Relaxed structures from a DFT study of Mo on Si's site at the Si core of the basal 90° Shockley partial in SiC (P63mc)

They can include metastable forms and reference structures, such as a clean host or a free molecule. Learned potentials proposed many of the starting structures, and made any amorphous part.

The defect in the dipole's cell (C448MoSi447, charge -1, net moment 1 μB), relaxed in r2SCAN:
896
Lattice="19.5527 -20.1928 -1.5565 17.7566 20.1928 1.5522 0 0 12.3107" pbc="T T T"
Si 8.973 -2.387 -0.185
C 8.888 -5.506 -0.063
C 26.411 -2.785 -0.053
C 17.593 -17.96 -0.012
Si 19.38 -17.34 -0.008
C 19.462 -15.447 -0.01
Si 15.948 -14.787 -0.01
Si 21.248 -14.823 -0.012
C 15.975 -12.899 -0.011
C 21.285 -12.921 -0.014
Si 14.207 -12.275 -0.011
Si 19.513 -12.287 -0.012
Si 24.854 -12.307 -0.021
C 14.203 -10.401 -0.012
C 19.518 -10.397 -0.012
C 24.863 -10.397 -0.016
Si 12.427 -9.793 -0.013
Si 17.739 -9.765 -0.011
Si 23.077 -9.76 -0.014
Si 28.432 -9.751 -0.018
C 12.407 -7.918 -0.019
C 17.713 -7.874 -0.011
C 23.061 -7.857 -0.012
C 28.44 -7.823 -0.013
Si 8.881 -7.356 -0.035
Si 14.166 -7.284 -0.012
Si 19.481 -7.243 -0.011
Si 24.84 -7.209 -0.013
Si 30.233 -7.19 -0.02
C 14.123 -5.406 -0.009
C 19.422 -5.354 -0.01
C 24.791 -5.317 -0.012
C 30.262 -5.278 -0.025
Si 10.641 -4.888 -0.019
Si 5.41 -4.814 -0.022
Si 15.867 -4.749 -0.007
Si 21.187 -4.709 -0.012
Si 32.085 -4.675 -0.017
Si 26.575 -4.645 -0.012
C 10.651 -3.057 -0.009
C 5.494 -2.927 -0.019
C 15.765 -2.857 0
C 21.063 -2.815 -0.016
C 32.209 -2.774 -0.035
Si 13.983 -2.254 0.002
Si 3.795 -2.238 0.01
Si 19.253 -2.2 -0.008
Si 24.597 -2.137 -0.019
Si 30.425 -2.082 -0.036
C 13.78 -0.365 0.027
C 19.046 -0.313 -0.004
C 36.026 -0.3 -0.006
C 4.061 -0.346 0.071
Si 5.936 0.244 0.122
Si 11.989 0.23 0.07
Si 27.198 0.415 0.44
Si 9.406 0.205 1.201
C 8.072 -3.029 1.363
Si 25.097 0.49 1.425
C 8.969 2.097 1.412
C 20.242 -17.978 1.534
C 22.125 -15.465 1.529
C 16.816 -15.426 1.529
Si 18.591 -14.805 1.528
Si 23.923 -14.849 1.521
C 13.328 -12.878 1.53
C 18.626 -12.91 1.527
C 23.955 -12.938 1.52
Si 16.859 -12.279 1.527
Si 22.179 -12.296 1.525
C 11.547 -10.412 1.527
C 16.858 -10.396 1.527
C 22.186 -10.398 1.526
C 27.539 -10.404 1.519
Si 9.771 -9.812 1.524
Si 15.082 -9.777 1.527
Si 20.404 -9.763 1.527
Si 25.759 -9.749 1.522
C 9.762 -7.946 1.512
C 15.057 -7.893 1.526
C 20.38 -7.866 1.528
C 25.757 -7.828 1.526
Si 11.526 -7.327 1.526
Si 16.818 -7.257 1.528
Si 22.156 -7.23 1.527
Si 27.545 -7.166 1.528
C 6.257 -5.458 1.515
C 11.505 -5.465 1.529
C 16.763 -5.372 1.531
C 22.098 -5.338 1.529
C 27.542 -5.229 1.535
Si 8.029 -4.879 1.457
Si 13.237 -4.787 1.529
Si 18.516 -4.727 1.53
Si 23.872 -4.684 1.528
Si 29.395 -4.6 1.526
C 2.896 -2.872 1.541
C 13.163 -2.896 1.541
C 18.399 -2.834 1.533
C 23.737 -2.791 1.528
C 29.614 -2.731 1.514
Si 6.374 -2.359 1.526
Si 11.393 -2.311 1.525
Si 16.602 -2.217 1.54
Si 21.918 -2.181 1.529
Si 33.136 -2.165 1.526
C 21.681 -0.296 1.529
C 33.383 -0.271 1.505
Si 19.888 0.326 1.539
Si 35.176 0.34 1.526
Si 29.993 0.441 1.547
C 14.38 2.179 1.549
C 19.721 2.219 1.542
Si 5.187 2.798 1.544
Si 10.753 2.76 1.514
Si 16.152 2.822 1.545
Si 21.469 2.861 1.541
Si 31.88 2.913 1.547
C 5.253 4.699 1.534
C 10.688 4.663 1.529
C 16.067 4.714 1.542
C 21.395 4.747 1.546
C 31.936 4.795 1.546
Si 7.059 5.311 1.507
Si 12.47 5.32 1.538
Si 17.838 5.355 1.543
C 7.079 7.233 1.525
C 12.444 7.23 1.539
C 17.797 7.251 1.543
C 23.118 7.277 1.548
C 28.426 7.318 1.545
Si 10.655 7.861 1.536
Si 16.013 7.872 1.542
Si 21.343 7.883 1.545
Si 26.651 7.908 1.55
C 10.657 9.778 1.539
C 16.007 9.767 1.542
C 21.329 9.762 1.543
C 26.643 9.772 1.539
Si 14.229 10.408 1.542
Si 19.559 10.395 1.543
Si 24.867 10.378 1.541
C 24.865 12.247 1.535
C 14.252 12.313 1.544
C 19.573 12.286 1.543
Si 16.041 12.933 1.545
Si 21.348 12.896 1.542
C 16.1 14.826 1.547
C 21.391 14.779 1.542
Si 17.895 15.451 1.548
Si 16.268 17.997 1.55
Mo 27.585 -2.127 1.574
C 11.154 -0.42 1.591
C 1.355 -0.316 1.551
C 16.385 -0.33 1.558
Si 3.159 0.303 1.568
Si 14.567 0.286 1.582
C 3.36 2.195 1.551
C 30.121 2.325 1.565
C 24.918 2.358 1.557
Si 26.679 2.955 1.602
C 26.669 4.828 1.576
Si 23.15 5.395 1.552
Si 28.427 5.449 1.551
C 18.016 17.347 1.554
C 6.748 -0.523 1.758
C 28.288 -0.133 1.796
C 8.279 -0.527 2.471
Si 8.808 -2.358 2.905
Si 8.88 -7.343 3.046
C 8.877 -5.482 3.02
Si 10.615 -4.833 3.049
C 24.374 -0.244 3.015
C 30.868 -0.222 3.041
Si 7.944 2.722 2.971
C 7.957 4.644 3.025
C 17.589 -17.96 3.069
Si 19.376 -17.339 3.071
C 19.459 -15.446 3.068
Si 15.956 -14.778 3.069
Si 21.246 -14.821 3.066
C 15.98 -12.893 3.068
C 21.284 -12.92 3.064
Si 14.209 -12.276 3.07
Si 19.512 -12.287 3.067
Si 24.856 -12.308 3.056
C 14.205 -10.403 3.068
C 19.517 -10.397 3.067
C 24.865 -10.397 3.061
Si 12.429 -9.797 3.065
Si 17.738 -9.767 3.067
Si 23.08 -9.758 3.064
Si 28.431 -9.749 3.06
C 12.414 -7.928 3.06
C 17.712 -7.875 3.068
C 23.065 -7.852 3.065
C 28.439 -7.82 3.067
Si 14.168 -7.285 3.063
Si 19.48 -7.243 3.068
Si 24.846 -7.201 3.064
Si 30.232 -7.188 3.07
C 14.126 -5.407 3.064
C 19.421 -5.355 3.07
C 24.804 -5.303 3.066
C 30.262 -5.275 3.078
Si 5.41 -4.82 3.064
Si 15.867 -4.747 3.07
Si 21.185 -4.711 3.068
Si 32.09 -4.681 3.072
Si 26.589 -4.616 3.086
C 5.5 -2.942 3.072
C 10.573 -2.937 3.056
C 15.762 -2.853 3.077
C 21.059 -2.819 3.071
C 32.221 -2.791 3.088
Si 3.79 -2.248 3.08
Si 13.974 -2.247 3.085
Si 19.25 -2.201 3.073
Si 24.609 -2.126 3.063
Si 30.452 -2.082 3.06
C 13.695 -0.365 3.139
C 3.979 -0.35 3.11
C 19.037 -0.315 3.072
C 36.016 -0.298 3.078
Si 5.77 0.241 3.146
Si 0.514 0.323 3.094
Si 17.242 0.311 3.085
Si 22.542 0.356 3.052
Si 32.595 0.374 3.064
C 6.073 2.132 3.067
C 11.661 2.122 3.085
C 17.067 2.205 3.082
C 22.35 2.245 3.083
C 32.732 2.269 3.082
Si 2.494 2.832 3.093
Si 13.452 2.785 3.089
Si 18.824 2.842 3.079
Si 24.076 2.916 3.098
Si 34.5 2.877 3.08
Si 29.293 3.005 3.1
C 13.377 4.684 3.079
C 18.74 4.73 3.081
C 24.032 4.792 3.101
C 29.307 4.859 3.088
Si 9.76 5.284 3.063
Si 15.157 5.338 3.082
Si 20.502 5.371 3.083
Si 25.787 5.432 3.106
Si 31.076 5.44 3.084
C 9.759 7.212 3.073
C 15.121 7.241 3.081
C 20.463 7.26 3.083
C 25.77 7.304 3.092
Si 7.979 7.869 3.067
Si 13.333 7.866 3.08
Si 18.684 7.877 3.082
Si 23.995 7.896 3.086
Si 29.31 7.915 3.084
C 13.331 9.772 3.081
C 18.672 9.765 3.081
C 23.983 9.765 3.08
Si 11.552 10.429 3.078
Si 16.899 10.401 3.081
Si 22.212 10.386 3.081
C 16.92 12.299 3.083
C 22.217 12.268 3.08
C 11.568 12.351 3.081
Si 18.7 12.918 3.083
Si 23.99 12.865 3.073
Si 13.365 12.961 3.081
C 18.757 14.808 3.086
C 13.415 14.86 3.082
Si 20.541 15.427 3.084
Si 15.225 15.473 3.085
C 15.347 17.37 3.088
Si 18.919 17.98 3.094
C 26.422 -2.732 3.179
Si 11.819 0.221 3.186
C 27.545 2.389 3.168
Si 27.919 0.579 3.468
Si 8.341 0.214 4.292
C 8.059 -3.008 4.496
Si 29.997 0.547 4.498
C 8.798 2.083 4.502
C 20.241 -17.977 4.609
C 22.124 -15.463 4.604
C 16.811 -15.432 4.608
Si 18.588 -14.809 4.608
Si 23.923 -14.847 4.596
C 13.323 -12.888 4.608
C 18.624 -12.912 4.606
C 23.955 -12.937 4.595
Si 16.857 -12.28 4.608
Si 22.179 -12.294 4.602
C 11.548 -10.411 4.604
C 16.857 -10.397 4.607
C 22.188 -10.395 4.604
C 27.538 -10.405 4.595
Si 9.771 -9.812 4.599
Si 15.081 -9.775 4.606
Si 20.405 -9.762 4.605
Si 25.758 -9.749 4.6
C 9.763 -7.948 4.584
C 15.056 -7.891 4.605
C 20.384 -7.863 4.606
C 25.756 -7.828 4.604
Si 11.525 -7.325 4.59
Si 16.817 -7.256 4.606
Si 22.16 -7.225 4.605
Si 27.541 -7.169 4.608
C 6.258 -5.465 4.597
C 11.503 -5.46 4.582
C 16.762 -5.372 4.609
C 22.107 -5.331 4.608
C 27.53 -5.243 4.621
Si 8.02 -4.87 4.556
Si 13.243 -4.799 4.603
Si 18.516 -4.727 4.609
Si 23.883 -4.67 4.605
Si 29.334 -4.588 4.596
C 2.898 -2.866 4.621
C 13.177 -2.918 4.612
C 18.397 -2.834 4.613
C 23.752 -2.773 4.616
C 29.336 -2.618 4.589
Si 11.412 -2.364 4.625
Si 6.379 -2.3 4.608
Si 16.602 -2.217 4.616
Si 21.92 -2.177 4.61
Si 33.149 -2.168 4.612
C 1.37 -0.316 4.642
C 16.398 -0.33 4.623
C 21.677 -0.295 4.584
C 33.39 -0.276 4.618
Si 14.592 0.288 4.64
Si 19.884 0.326 4.604
Si 35.177 0.34 4.623
Si 25.116 0.384 4.597
C 3.375 2.19 4.635
C 14.395 2.182 4.622
C 19.716 2.22 4.618
C 24.961 2.284 4.634
C 30.159 2.403 4.632
Si 10.683 2.688 4.598
Si 5.207 2.784 4.627
Si 16.16 2.826 4.621
Si 21.462 2.862 4.618
Si 31.905 2.943 4.623
C 10.656 4.623 4.609
C 5.26 4.689 4.615
C 16.071 4.715 4.619
C 21.393 4.749 4.622
C 31.949 4.816 4.622
Si 7.066 5.298 4.587
Si 12.453 5.3 4.615
Si 17.841 5.356 4.62
Si 23.143 5.409 4.628
Si 28.428 5.446 4.634
C 7.081 7.225 4.602
C 12.435 7.22 4.616
C 17.799 7.252 4.62
C 23.115 7.286 4.625
C 28.426 7.316 4.626
Si 10.652 7.862 4.612
Si 16.014 7.873 4.619
Si 21.34 7.886 4.622
Si 26.651 7.908 4.628
C 10.656 9.779 4.615
C 16.007 9.767 4.619
C 21.327 9.764 4.62
C 26.642 9.771 4.617
Si 14.229 10.41 4.618
Si 19.557 10.395 4.621
Si 24.868 10.38 4.618
C 14.252 12.316 4.62
C 19.572 12.285 4.621
C 24.866 12.252 4.612
Si 16.041 12.934 4.621
Si 21.347 12.896 4.62
C 16.1 14.827 4.624
C 21.391 14.777 4.621
Si 17.895 15.452 4.625
C 18.015 17.35 4.632
Si 16.265 17.998 4.631
Si 27.348 -2.057 4.668
C 6.597 -0.403 4.687
Si 3.187 0.298 4.667
Si 26.675 2.974 4.681
C 26.663 4.836 4.655
C 11.023 -0.534 4.836
C 26.892 -0.223 4.793
C 9.482 -0.554 5.513
Si 8.973 -2.387 5.97
C 17.59 -17.963 6.144
Si 19.378 -17.341 6.148
C 19.461 -15.448 6.146
Si 15.942 -14.795 6.146
Si 21.247 -14.823 6.144
C 15.971 -12.904 6.145
C 21.285 -12.921 6.142
Si 14.205 -12.276 6.145
Si 19.513 -12.288 6.144
Si 24.854 -12.307 6.134
C 14.202 -10.402 6.144
C 19.518 -10.396 6.144
C 24.864 -10.397 6.139
Si 12.426 -9.792 6.143
Si 17.739 -9.766 6.145
Si 23.082 -9.754 6.141
Si 28.432 -9.755 6.136
C 12.407 -7.918 6.137
C 17.713 -7.874 6.145
C 23.07 -7.845 6.143
C 28.441 -7.829 6.141
Si 8.881 -7.356 6.121
Si 14.166 -7.284 6.143
Si 19.482 -7.242 6.145
Si 24.853 -7.194 6.143
Si 30.233 -7.196 6.133
C 8.888 -5.506 6.092
C 14.123 -5.406 6.146
C 19.423 -5.353 6.147
C 24.82 -5.284 6.147
C 30.26 -5.281 6.127
Si 10.641 -4.888 6.136
Si 5.41 -4.814 6.134
Si 15.866 -4.748 6.148
Si 21.187 -4.707 6.146
Si 32.082 -4.683 6.139
C 10.651 -3.057 6.146
C 5.495 -2.928 6.136
C 21.058 -2.814 6.149
C 32.172 -2.779 6.136
Si 30.377 -2.101 6.12
C 24.229 -0.262 6.105
C 30.671 -0.213 6.096
Si 22.486 0.347 6.13
Si 32.514 0.372 6.132
C 11.688 2.123 6.141
Si 7.955 2.725 6.09
C 7.96 4.648 6.124
Si 9.761 5.287 6.143
C 9.76 7.215 6.15
Si 7.979 7.869 6.144
Si 26.614 -4.611 6.179
C 15.764 -2.857 6.155
Si 13.982 -2.254 6.158
Si 3.796 -2.239 6.166
Si 19.249 -2.199 6.152
Si 24.625 -2.119 6.164
C 13.78 -0.365 6.182
C 4.062 -0.345 6.227
C 19.045 -0.313 6.154
C 36.028 -0.301 6.155
Si 11.989 0.23 6.225
Si 0.511 0.324 6.17
Si 17.235 0.311 6.167
C 6.104 2.141 6.183
C 17.064 2.204 6.163
C 22.345 2.244 6.153
C 32.711 2.26 6.161
C 27.519 2.354 6.233
Si 2.492 2.835 6.168
Si 13.464 2.797 6.152
Si 18.824 2.84 6.159
Si 24.069 2.928 6.156
Si 29.274 2.947 6.18
Si 34.49 2.869 6.161
C 13.381 4.691 6.154
C 18.74 4.729 6.16
C 24.028 4.799 6.162
C 29.296 4.822 6.173
Si 15.16 5.341 6.156
Si 20.502 5.37 6.162
Si 25.784 5.438 6.185
Si 31.066 5.425 6.162
C 15.123 7.242 6.157
C 20.463 7.26 6.162
C 25.769 7.307 6.17
Si 13.334 7.864 6.154
Si 18.684 7.877 6.16
Si 23.994 7.898 6.164
Si 29.31 7.918 6.162
C 13.333 9.769 6.156
C 18.672 9.765 6.159
C 23.983 9.766 6.158
Si 11.554 10.423 6.155
Si 16.898 10.401 6.159
Si 22.211 10.387 6.159
C 11.574 12.339 6.157
C 16.919 12.299 6.16
C 22.217 12.267 6.157
Si 18.7 12.918 6.16
Si 23.99 12.862 6.153
Si 13.369 12.956 6.16
C 18.757 14.809 6.163
C 13.422 14.852 6.164
Si 20.542 15.429 6.163
Si 15.229 15.47 6.165
C 15.355 17.366 6.173
Si 18.921 17.981 6.175
C 26.556 -2.679 6.251
Si 5.936 0.244 6.277
Si 27.173 0.535 6.525
Si 9.405 0.205 7.356
C 8.073 -3.029 7.518
Si 8.029 -4.879 7.612
Si 25.08 0.527 7.563
C 8.969 2.097 7.568
C 20.242 -17.979 7.689
C 22.125 -15.465 7.684
C 16.811 -15.43 7.684
Si 18.588 -14.808 7.683
Si 23.923 -14.849 7.676
C 13.326 -12.882 7.685
C 18.624 -12.912 7.682
C 23.955 -12.938 7.675
Si 16.856 -12.281 7.682
Si 22.179 -12.294 7.679
C 11.547 -10.412 7.683
C 16.857 -10.398 7.682
C 22.189 -10.394 7.68
C 27.539 -10.407 7.674
Si 9.771 -9.812 7.681
Si 15.081 -9.777 7.683
Si 20.406 -9.762 7.682
Si 25.759 -9.751 7.677
C 9.762 -7.946 7.667
C 15.057 -7.894 7.681
C 20.384 -7.863 7.683
C 25.758 -7.83 7.681
Si 11.526 -7.327 7.681
Si 16.817 -7.257 7.683
Si 22.161 -7.225 7.683
Si 27.547 -7.183 7.683
C 6.257 -5.458 7.671
C 11.504 -5.465 7.684
C 16.761 -5.372 7.686
C 22.107 -5.332 7.684
C 27.553 -5.268 7.692
Si 13.236 -4.787 7.684
Si 18.514 -4.727 7.686
Si 23.882 -4.675 7.685
Si 29.383 -4.65 7.682
C 2.898 -2.872 7.696
C 13.162 -2.896 7.696
C 18.393 -2.834 7.689
C 23.758 -2.783 7.687
C 29.457 -2.755 7.683
Si 6.375 -2.359 7.681
Si 11.393 -2.311 7.681
Si 16.598 -2.217 7.696
Si 21.923 -2.178 7.686
Si 33.123 -2.17 7.682
C 11.153 -0.42 7.747
C 1.357 -0.316 7.707
C 16.384 -0.33 7.714
C 21.685 -0.294 7.687
C 33.377 -0.278 7.663
Si 3.16 0.303 7.723
Si 14.566 0.286 7.738
Si 19.889 0.327 7.696
Si 35.174 0.338 7.683
Si 29.936 0.395 7.686
C 3.361 2.195 7.706
C 14.379 2.18 7.705
C 19.723 2.22 7.698
C 30.09 2.291 7.718
C 24.913 2.382 7.71
Si 5.187 2.798 7.699
Si 10.753 2.76 7.67
Si 16.152 2.823 7.701
Si 21.47 2.861 7.697
Si 31.864 2.894 7.702
C 5.253 4.699 7.69
C 10.688 4.663 7.684
C 16.067 4.714 7.697
C 21.396 4.747 7.702
C 26.666 4.843 7.733
C 31.925 4.782 7.701
Si 7.059 5.311 7.662
Si 12.47 5.32 7.693
Si 17.838 5.355 7.698
Si 23.149 5.398 7.709
Si 28.427 5.455 7.708
C 7.079 7.233 7.679
C 12.444 7.23 7.694
C 17.798 7.251 7.698
C 23.118 7.279 7.704
C 28.426 7.321 7.7
Si 10.655 7.86 7.691
Si 16.013 7.872 7.697
Si 21.343 7.884 7.701
Si 26.65 7.911 7.706
C 10.658 9.777 7.693
C 16.007 9.766 7.698
C 21.329 9.763 7.698
C 26.642 9.773 7.695
Si 14.229 10.407 7.697
Si 19.558 10.395 7.698
Si 24.866 10.379 7.696
C 24.864 12.247 7.69
C 14.252 12.312 7.699
C 19.573 12.286 7.699
Si 16.041 12.932 7.7
Si 21.348 12.896 7.697
C 16.101 14.825 7.703
C 21.392 14.779 7.698
Si 17.896 15.45 7.704
C 18.017 17.346 7.712
Si 16.269 17.996 7.709
Si 27.657 -2.09 7.754
Si 26.667 2.984 7.765
C 6.748 -0.523 7.913
C 28.164 -0.238 7.892
C 8.279 -0.527 8.627
Si 8.808 -2.358 9.061
Si 7.944 2.722 9.126
C 17.587 -17.961 9.222
Si 19.375 -17.339 9.225
C 19.459 -15.446 9.222
Si 15.953 -14.781 9.224
Si 21.245 -14.822 9.22
C 15.978 -12.895 9.223
C 21.283 -12.92 9.218
Si 14.208 -12.278 9.225
Si 19.512 -12.287 9.221
Si 24.856 -12.309 9.211
C 14.205 -10.405 9.223
C 19.517 -10.396 9.221
C 24.865 -10.399 9.216
Si 12.429 -9.797 9.221
Si 17.738 -9.767 9.221
Si 23.082 -9.756 9.219
Si 28.433 -9.756 9.215
C 12.414 -7.928 9.215
C 17.712 -7.875 9.222
C 23.07 -7.847 9.221
C 28.442 -7.833 9.221
Si 8.88 -7.343 9.201
Si 14.168 -7.285 9.218
Si 19.481 -7.243 9.222
Si 24.853 -7.198 9.22
Si 30.233 -7.198 9.227
C 8.877 -5.482 9.175
C 14.126 -5.407 9.219
C 19.421 -5.355 9.223
C 24.821 -5.29 9.219
C 30.262 -5.284 9.235
Si 5.411 -4.82 9.22
Si 10.615 -4.833 9.205
Si 15.866 -4.747 9.225
Si 21.184 -4.71 9.222
Si 32.089 -4.691 9.227
Si 26.616 -4.621 9.219
C 5.5 -2.942 9.228
C 10.573 -2.937 9.211
C 15.76 -2.853 9.233
C 21.054 -2.819 9.218
C 32.19 -2.797 9.232
C 26.562 -2.693 9.203
Si 3.791 -2.248 9.235
Si 13.973 -2.247 9.24
Si 19.247 -2.201 9.226
Si 24.667 -2.125 9.195
Si 30.411 -2.108 9.228
C 19.037 -0.316 9.228
C 36.017 -0.3 9.231
C 24.405 -0.241 9.161
C 30.829 -0.245 9.178
Si 0.515 0.322 9.249
Si 17.242 0.311 9.241
Si 22.553 0.355 9.207
Si 32.573 0.363 9.211
C 6.073 2.132 9.222
C 11.661 2.122 9.241
C 17.067 2.205 9.237
C 22.354 2.243 9.238
C 32.719 2.259 9.235
Si 2.494 2.832 9.248
Si 13.452 2.785 9.244
Si 18.825 2.842 9.235
Si 34.492 2.872 9.234
C 7.957 4.644 9.18
C 13.377 4.683 9.235
C 18.74 4.73 9.236
C 29.302 4.85 9.241
Si 9.76 5.284 9.219
Si 15.157 5.337 9.237
Si 20.502 5.37 9.239
Si 31.071 5.435 9.24
C 9.759 7.212 9.228
C 15.122 7.241 9.236
C 20.463 7.26 9.239
C 25.77 7.305 9.249
Si 7.979 7.868 9.222
Si 13.333 7.865 9.235
Si 18.684 7.877 9.237
Si 23.995 7.897 9.243
Si 29.309 7.915 9.24
C 13.332 9.77 9.236
C 18.672 9.764 9.237
C 23.983 9.766 9.236
Si 11.552 10.426 9.233
Si 16.899 10.4 9.237
Si 22.211 10.387 9.237
C 11.568 12.348 9.235
C 16.92 12.298 9.238
C 22.217 12.268 9.235
Si 18.701 12.917 9.238
Si 23.99 12.865 9.229
Si 13.366 12.957 9.236
C 18.758 14.807 9.241
C 13.415 14.855 9.237
Si 20.542 15.426 9.239
Si 15.225 15.47 9.24
C 15.338 17.368 9.243
Si 18.922 17.98 9.25
C 13.694 -0.365 9.295
C 3.98 -0.35 9.265
Si 5.77 0.241 9.301
Si 11.818 0.221 9.342
C 27.532 2.37 9.31
Si 24.075 2.921 9.262
Si 29.28 2.995 9.254
C 24.031 4.795 9.259
Si 25.786 5.435 9.269
Si 27.882 0.554 9.611
Si 8.341 0.214 10.448
Si 29.982 0.545 10.64
C 9.763 -7.948 10.74
Si 11.525 -7.325 10.745
C 11.503 -5.46 10.737
Si 8.02 -4.87 10.711
C 8.059 -3.008 10.651
C 23.755 -2.775 10.731
Si 21.923 -2.178 10.747
C 21.684 -0.296 10.736
C 8.798 2.083 10.657
Si 7.066 5.298 10.742
C 20.24 -17.976 10.763
C 22.124 -15.463 10.758
C 16.813 -15.429 10.762
Si 18.589 -14.807 10.762
Si 23.923 -14.847 10.751
C 13.323 -12.889 10.764
C 18.625 -12.911 10.761
C 23.955 -12.937 10.751
Si 16.858 -12.279 10.762
Si 22.179 -12.295 10.756
C 11.548 -10.413 10.76
C 16.858 -10.396 10.761
C 22.187 -10.397 10.757
C 27.538 -10.406 10.752
Si 9.771 -9.813 10.755
Si 15.081 -9.775 10.76
Si 20.405 -9.762 10.759
Si 25.758 -9.752 10.755
C 15.056 -7.891 10.759
C 20.383 -7.863 10.76
C 25.755 -7.833 10.759
Si 16.817 -7.257 10.761
Si 22.159 -7.227 10.76
Si 27.543 -7.179 10.758
C 6.258 -5.465 10.752
C 16.761 -5.372 10.763
C 22.105 -5.333 10.759
C 27.532 -5.26 10.762
Si 13.243 -4.799 10.758
Si 18.515 -4.727 10.763
Si 23.881 -4.674 10.755
Si 29.335 -4.596 10.765
C 2.899 -2.866 10.776
C 13.177 -2.918 10.768
C 18.397 -2.835 10.766
C 29.337 -2.625 10.766
Si 11.412 -2.364 10.781
Si 6.379 -2.3 10.764
Si 16.602 -2.217 10.771
Si 33.151 -2.169 10.756
Si 27.336 -2.079 10.813
C 6.597 -0.403 10.843
C 1.371 -0.316 10.797
C 16.398 -0.331 10.778
C 33.382 -0.276 10.761
Si 3.187 0.298 10.822
Si 14.591 0.288 10.795
Si 19.888 0.326 10.757
Si 35.173 0.34 10.772
Si 25.128 0.379 10.763
C 3.375 2.189 10.79
C 14.395 2.182 10.778
C 19.718 2.219 10.772
C 24.961 2.277 10.791
C 30.149 2.396 10.78
Si 10.683 2.688 10.753
Si 5.207 2.784 10.782
Si 16.16 2.825 10.776
Si 21.464 2.86 10.775
Si 31.897 2.939 10.777
Si 26.68 2.951 10.848
C 10.656 4.622 10.764
C 5.26 4.689 10.77
C 16.071 4.715 10.775
C 21.393 4.747 10.778
C 26.665 4.822 10.809
C 31.945 4.812 10.777
Si 12.453 5.299 10.77
Si 17.841 5.356 10.775
Si 23.144 5.407 10.787
Si 28.426 5.44 10.792
C 7.082 7.225 10.758
C 12.436 7.219 10.772
C 17.799 7.252 10.776
C 23.115 7.284 10.782
C 28.426 7.312 10.781
Si 10.653 7.86 10.768
Si 16.014 7.872 10.775
Si 21.341 7.886 10.778
Si 26.651 7.907 10.785
C 10.658 9.776 10.771
C 16.007 9.767 10.775
C 21.327 9.764 10.776
C 26.642 9.77 10.773
Si 14.229 10.409 10.774
Si 19.558 10.395 10.776
Si 24.868 10.379 10.773
C 14.252 12.314 10.775
C 19.572 12.285 10.777
C 24.866 12.251 10.767
Si 16.041 12.933 10.776
Si 21.347 12.895 10.775
C 16.1 14.826 10.778
C 21.391 14.777 10.776
Si 17.896 15.452 10.78
C 18.016 17.349 10.785
Si 16.266 17.996 10.782
C 11.023 -0.534 10.991
C 26.895 -0.248 10.954
C 9.482 -0.554 11.668
C 30.682 -0.192 12.239
Si 7.955 2.725 12.245
C 24.233 -0.269 12.261
Si 0.509 0.324 12.323
Si 17.236 0.311 12.32
Si 22.491 0.345 12.286
Si 32.518 0.38 12.281
C 6.103 2.141 12.338
C 11.688 2.123 12.296
C 17.065 2.204 12.317
C 22.345 2.242 12.31
C 32.717 2.267 12.312
Si 2.491 2.835 12.322
Si 13.464 2.797 12.308
Si 18.824 2.839 12.314
Si 24.074 2.916 12.318
Si 29.265 2.934 12.339
Si 34.493 2.872 12.314
C 7.96 4.647 12.28
C 13.382 4.69 12.31
C 18.74 4.728 12.315
C 24.03 4.792 12.319
C 29.295 4.816 12.327
Si 9.761 5.287 12.298
Si 15.16 5.34 12.311
Si 20.502 5.369 12.317
Si 25.787 5.428 12.341
Si 31.065 5.423 12.318
C 9.76 7.214 12.306
C 15.123 7.242 12.313
C 20.463 7.259 12.317
C 25.77 7.301 12.325
Si 7.979 7.868 12.3
Si 13.334 7.864 12.31
Si 18.684 7.877 12.315
Si 23.995 7.895 12.32
Si 29.309 7.915 12.317
C 13.333 9.769 12.311
C 18.672 9.764 12.315
C 23.983 9.765 12.313
Si 11.554 10.422 12.311
Si 16.898 10.4 12.314
Si 22.212 10.386 12.314
C 11.574 12.338 12.315
C 16.919 12.299 12.316
C 22.217 12.267 12.313
Si 18.7 12.918 12.316
Si 23.991 12.862 12.308
Si 13.369 12.955 12.316
C 18.757 14.809 12.318
C 13.422 14.851 12.318
Si 20.542 15.429 12.318
Si 15.229 15.47 12.318
C 15.356 17.366 12.317
Si 18.921 17.98 12.329
C 27.52 2.308 12.387
